Relaxed structures: P63/mmc Ru(10-11) on Fm-3m CoSi2(110)

6 cells of Ru(10-11) on 4 of CoSi2(110), with [1-10-1] along [1-1-2]; the film is strained by +2.9% and −1.7% in the plane and −0.1% along its normal. The learned potential PET-MAD placed the film on the substrate, for up to three pairs of terminations. DFT then relaxed up to 6 Å on each side of the interface, with the rest of the substrate held and the rest of the film rigid, and the same atoms of each slab alone.

The interface (Co28Ru72Si56), relaxed in r2SCAN+rVV10:
156
Lattice="3.7533 5.3079 0 -11.2598 5.3079 0 0 0 38.4" pbc="T T F"
Co -0.005 0.003 7.427
Co -7.511 5.311 7.427
Co -3.758 5.311 7.427
Co -0.005 5.311 7.427
Si -1.879 1.279 7.496
Si -5.633 4.032 7.491
Si -1.88 4.032 7.491
Si 1.873 4.032 7.491
Si -9.386 6.587 7.496
Si -5.633 6.587 7.496
Si -1.879 6.587 7.496
Si -5.633 9.34 7.491
Si 0 1.322 9.27
Co -5.631 2.656 9.297
Co -1.877 2.656 9.297
Co 1.876 2.656 9.297
Si -7.507 3.993 9.27
Si -3.753 3.993 9.27
Si 0 3.993 9.27
Si -7.506 6.63 9.27
Si -3.753 6.63 9.27
Si 0 6.63 9.27
Co -5.631 7.964 9.297
Si -7.507 9.3 9.27
Co -0.002 0.001 11.138
Co -7.508 5.309 11.138
Co -3.755 5.309 11.138
Co -0.002 5.308 11.138
Si -1.877 1.327 11.171
Si -5.63 3.986 11.172
Si -1.877 3.986 11.172
Si 1.876 3.986 11.172
Si -9.384 6.635 11.171
Si -5.63 6.635 11.171
Si -1.877 6.635 11.171
Si -5.63 9.294 11.172
Si 0 1.327 13.021
Co -5.63 2.654 13.021
Co -1.877 2.654 13.021
Co 1.877 2.654 13.021
Si -7.506 3.981 13.021
Si -3.753 3.981 13.021
Si 0 3.981 13.021
Si -7.506 6.635 13.021
Si -3.753 6.635 13.021
Si 0 6.635 13.021
Co -5.63 7.962 13.021
Si -7.506 9.289 13.021
Si -1.876 1.326 14.916
Si -5.61 4.008 14.878
Si -1.864 3.958 14.927
Si 1.875 3.975 14.914
Co -7.519 5.293 14.882
Co -3.714 5.323 14.877
Co 0.004 5.288 14.909
Co 3.745 5.311 14.928
Si -9.391 6.635 14.906
Si -5.626 6.606 14.867
Si -1.839 6.66 14.912
Si -5.645 9.289 14.892
Si -7.507 3.965 16.74
Si -3.703 6.703 16.69
Co -5.673 7.915 16.731
Si -0.002 1.29 16.839
Co -1.888 2.617 16.836
Co -5.549 2.74 16.778
Si -0.005 3.976 16.815
Si -3.704 4.083 16.782
Si -7.52 6.567 16.753
Si 0.012 6.584 16.777
Co -9.369 7.965 16.803
Si -7.508 9.324 16.828
Si -9.288 6.524 18.532
Si -1.993 3.977 18.613
Co -3.69 5.551 18.621
Si -5.744 6.56 18.572
Si -1.759 6.747 18.565
Si -5.606 9.075 18.572
Si -1.902 1.3 18.708
Si 1.975 3.828 18.743
Si -5.505 4.016 18.658
Co -7.487 5.184 18.668
Co -0.082 5.281 18.702
Co -11.172 5.296 18.797
Ru -3.478 2.015 20.547
Ru -4.709 7.372 20.513
Ru -9.122 4.769 20.602
Ru -9.753 7.402 20.64
Ru -4.098 4.595 20.676
Ru 0.932 4.655 20.744
Ru -7.237 6.582 20.836
Ru -0.978 1.275 20.945
Ru -6.642 3.941 20.861
Ru -1.571 3.923 20.927
Ru -2.302 6.55 20.866
Ru -7.861 9.262 20.918
Ru -5.486 5.708 22.518
Ru -6.097 8.35 22.545
Ru -4.879 3.007 22.585
Ru 0.147 3.055 22.625
Ru -10.459 5.721 22.617
Ru -0.491 5.728 22.579
Ru -2.373 2.336 22.916
Ru -7.967 4.999 22.933
Ru -8.592 7.637 22.927
Ru -3.596 7.646 22.93
Ru -2.982 4.975 22.952
Ru 2.07 5.008 22.974
Ru -6.243 4.064 24.63
Ru -6.87 6.731 24.645
Ru -7.489 9.366 24.646
Ru -0.625 1.426 24.663
Ru -1.249 4.06 24.65
Ru -1.877 6.724 24.65
Ru -3.772 3.341 24.976
Ru 1.238 3.343 24.989
Ru -9.387 6.006 24.983
Ru -4.4 5.997 24.966
Ru 0.606 5.999 24.98
Ru -5.006 8.655 24.96
Ru -2.014 2.44 26.669
Ru -7.644 5.094 26.669
Ru -2.639 5.094 26.669
Ru 2.365 5.094 26.669
Ru -8.269 7.748 26.669
Ru -3.265 7.748 26.669
Ru 0.467 1.719 27.008
Ru -5.163 4.373 27.008
Ru -0.159 4.373 27.008
Ru -5.788 7.027 27.008
Ru -0.784 7.027 27.008
Ru -6.414 9.681 27.008
Ru -3.421 3.466 28.75
Ru 1.584 3.466 28.75
Ru -9.051 6.12 28.75
Ru -4.046 6.12 28.75
Ru 0.958 6.12 28.75
Ru -4.672 8.774 28.75
Ru -0.942 2.734 29.056
Ru -6.572 5.388 29.056
Ru -1.568 5.388 29.056
Ru 3.437 5.388 29.056
Ru -7.198 8.042 29.056
Ru -2.193 8.042 29.056
Ru 0.866 1.868 30.722
Ru -4.764 4.522 30.722
Ru 0.24 4.522 30.722
Ru -5.39 7.176 30.722
Ru -0.386 7.176 30.722
Ru -6.015 9.83 30.722
Ru -1.684 1.115 31.007
Ru -7.314 3.768 31.007
Ru -2.309 3.768 31.007
Ru -7.939 6.422 31.007
Ru -2.935 6.422 31.007
Ru -8.565 9.076 31.007

The strained slab of P63/mmc Ru(10-11) alone (Ru72), relaxed in r2SCAN+rVV10:
72
Lattice="3.7533 5.3079 0 -11.2598 5.3079 0 0 0 24" pbc="T T F"
Ru -3.413 2.032 6.829
Ru -9.043 4.686 6.829
Ru -4.038 4.686 6.829
Ru 0.966 4.686 6.829
Ru -9.668 7.34 6.829
Ru -4.664 7.34 6.829
Ru -0.967 1.262 7.113
Ru -6.597 3.916 7.113
Ru -1.592 3.916 7.113
Ru -7.222 6.57 7.113
Ru -2.218 6.57 7.113
Ru -7.848 9.224 7.113
Ru -4.799 3.061 8.756
Ru 0.205 3.061 8.756
Ru -10.429 5.715 8.756
Ru -5.425 5.715 8.756
Ru -0.42 5.715 8.756
Ru -6.05 8.369 8.756
Ru -2.328 2.325 9.077
Ru -7.958 4.979 9.077
Ru -2.954 4.979 9.077
Ru 2.051 4.979 9.077
Ru -8.584 7.632 9.077
Ru -3.579 7.633 9.077
Ru -0.587 1.41 10.819
Ru -6.217 4.064 10.819
Ru -1.213 4.064 10.819
Ru -6.843 6.718 10.819
Ru -1.838 6.718 10.819
Ru -7.468 9.372 10.819
Ru -3.732 3.342 11.157
Ru 1.272 3.342 11.157
Ru -9.362 5.996 11.157
Ru -4.358 5.996 11.157
Ru 0.647 5.996 11.157
Ru -4.983 8.65 11.157
Ru -1.979 2.439 12.84
Ru -7.609 5.093 12.84
Ru -2.604 5.093 12.84
Ru 2.4 5.093 12.84
Ru -8.234 7.747 12.84
Ru -3.23 7.747 12.84
Ru 0.502 1.719 13.179
Ru -5.128 4.373 13.179
Ru -0.124 4.373 13.179
Ru -5.753 7.027 13.179
Ru -0.749 7.027 13.179
Ru -6.379 9.681 13.179
Ru -3.386 3.465 14.922
Ru 1.619 3.465 14.922
Ru -9.016 6.119 14.922
Ru -4.011 6.119 14.922
Ru 0.993 6.119 14.922
Ru -4.637 8.773 14.922
Ru -0.907 2.733 15.227
Ru -6.537 5.387 15.227
Ru -1.533 5.387 15.227
Ru 3.471 5.387 15.227
Ru -7.163 8.041 15.227
Ru -2.158 8.041 15.227
Ru 0.901 1.867 16.893
Ru -4.729 4.521 16.893
Ru 0.275 4.521 16.893
Ru -5.355 7.175 16.893
Ru -0.351 7.175 16.893
Ru -5.981 9.829 16.893
Ru -1.649 1.114 17.178
Ru -7.278 3.768 17.178
Ru -2.274 3.768 17.178
Ru -7.904 6.422 17.178
Ru -2.9 6.422 17.178
Ru -8.53 9.076 17.178
